Relaxed point defects in NiRh3O8 (Immm)

Each is one defect in a periodic cell, named by the atoms that it adds and removes. Nearby atoms may have rearranged, and its site needn't be the most stable one. Unless it was free, the lattice is the bulk crystal's, which may come from another functional.

One O vacancy (Ni8O63Rh24, net moment 24.7 μB), relaxed in r2SCAN:
95
Lattice="6.2915 -6.2843 -6.1166 -6.2915 -6.2843 -6.1166 -6.2915 6.2843 -6.1166" pbc="T T T"
O -5.093 -6.207 -16.898
Ni -3.143 -9.42 -15.287
O -3.165 -7.519 -15.296
Rh -6.291 -6.26 -15.317
O -3.159 -5.035 -15.301
O -6.291 -4.343 -15.315
O -5.082 -6.272 -13.768
Rh -3.156 -6.273 -13.778
Rh -6.291 -3.153 -13.75
O -1.924 -3.152 -13.772
O -8.218 -3.139 -13.774
O -4.365 -3.139 -13.774
O -1.901 -9.455 -13.739
Rh -3.15 -9.414 -12.233
O -3.146 -7.493 -12.233
Ni -6.291 -6.273 -12.233
O -3.155 -5.053 -12.233
O -6.291 -4.397 -12.233
Rh -9.439 -3.137 -12.233
Rh -3.144 -3.137 -12.233
O -6.291 -1.919 -12.233
O -9.43 -1.22 -12.233
O -3.153 -1.22 -12.233
O -1.198 0.077 -10.781
O -1.901 -9.455 -10.728
Rh 0 -9.358 -10.732
O -5.082 -6.272 -10.699
Rh -3.156 -6.273 -10.689
O -1.222 -6.274 -10.713
O 1.222 -6.274 -10.713
Rh -6.291 -3.153 -10.716
O -1.924 -3.152 -10.695
Rh 0 -3.16 -10.714
O -8.218 -3.139 -10.692
O -4.365 -3.139 -10.692
Rh -9.434 0.008 -10.701
O -7.517 0.014 -10.704
O -5.066 0.014 -10.704
Rh -3.149 0.008 -10.701
Ni -3.143 -9.42 -9.179
O -3.165 -7.519 -9.171
Rh 0 -6.267 -9.177
O -3.159 -5.035 -9.166
O 0 -4.353 -9.154
O -6.291 -4.343 -9.151
Ni -3.149 -3.136 -9.171
O -6.291 -1.896 -9.202
O 0 -1.898 -9.205
O -3.126 -1.235 -9.179
Rh -6.291 0.018 -9.173
O -3.133 1.25 -9.184
O -6.291 1.931 -9.196
O 0 -8.18 -9.148
Rh -6.291 -6.26 -9.15
O -1.929 -3.118 -7.653
O 1.929 -3.118 -7.653
Rh -3.136 0.012 -7.661
O -1.209 0.013 -7.651
O -4.367 3.132 -7.655
Rh -3.142 -6.277 -7.649
O -1.225 -6.27 -7.646
O 1.225 -6.27 -7.646
Rh 3.142 -6.277 -7.649
O -5.093 -6.207 -7.569
O -4.39 -3.17 -7.622
Rh -6.291 -3.073 -7.617
Rh 0 -3.107 -7.634
O -7.514 0.01 -7.637
O -5.069 0.01 -7.637
Rh -6.291 3.124 -7.636
Ni 0 -6.275 -6.117
O -3.108 -5.049 -6.117
O 3.108 -5.049 -6.117
O 0 -4.339 -6.117
Rh -3.141 -3.13 -6.117
O -6.291 -1.855 -6.117
O 0 -1.856 -6.117
O -3.146 -1.209 -6.117
Ni -6.291 0.021 -6.117
O -3.136 1.231 -6.117
O -6.291 1.874 -6.117
O -6.291 4.325 -6.117
Ni -6.291 6.237 -6.117
O -4.39 -3.17 -4.611
O -1.929 -3.118 -4.58
Rh 0 -3.107 -4.599
O 1.929 -3.118 -4.58
Rh -3.136 0.012 -4.572
O -1.209 0.013 -4.582
O -4.367 3.132 -4.578
Ni -3.149 -3.136 -3.063
O -3.126 -1.235 -3.054
O 0 -1.898 -3.028
O -3.133 1.25 -3.049
O -1.198 0.077 -1.452
